Relaxed crystal structures

In4AsP3 (P-43m), relaxed in r2SCAN+rVV10:
{"group": "P-43m", "cell": {"a": 5.934}, "sites": [["In", "4e", 0.2539, 0.2539, 0.2539], ["As", "1a", 0, 0, 0], ["P", "3c", 0, 0.5, 0.5]]}

BP (F-43m), relaxed in r2SCAN+rVV10:
{"group": "F-43m", "cell": {"a": 4.531}, "sites": [["B", "4a", 0, 0, 0], ["P", "4c", 0.25, 0.25, 0.25]]}

B4AsP3 (P-43m), relaxed in r2SCAN+rVV10:
{"group": "P-43m", "cell": {"a": 4.591}, "sites": [["B", "4e", 0.2561, 0.2561, 0.2561], ["As", "1a", 0, 0, 0], ["P", "3c", 0, 0.5, 0.5]]}

BAs (F-43m), relaxed in r2SCAN+rVV10:
{"group": "F-43m", "cell": {"a": 4.775}, "sites": [["B", "4a", 0, 0, 0], ["As", "4c", 0.25, 0.25, 0.25]]}

BP (P63mc), relaxed in r2SCAN+rVV10:
{"group": "P6_3mc", "cell": {"a": 3.187, "c": 5.289}, "sites": [["B", "2b", "1/3", "2/3", 0], ["P", "2b", "1/3", "2/3", 0.3741]]}

ScP (Fm-3m), relaxed in r2SCAN+rVV10:
{"group": "Fm-3m", "cell": {"a": 5.305}, "sites": [["Sc", "4a", 0, 0, 0], ["P", "4b", 0.5, 0.5, 0.5]]}

GaAlP2 (I-42d), relaxed in r2SCAN+rVV10:
{"group": "I-42d", "cell": {"a": 5.453, "c": 10.912}, "sites": [["Al", "4a", 0, 0, 0], ["Ga", "4b", 0, 0, 0.5], ["P", "8d", 0.2506, 0.25, 0.125]]}
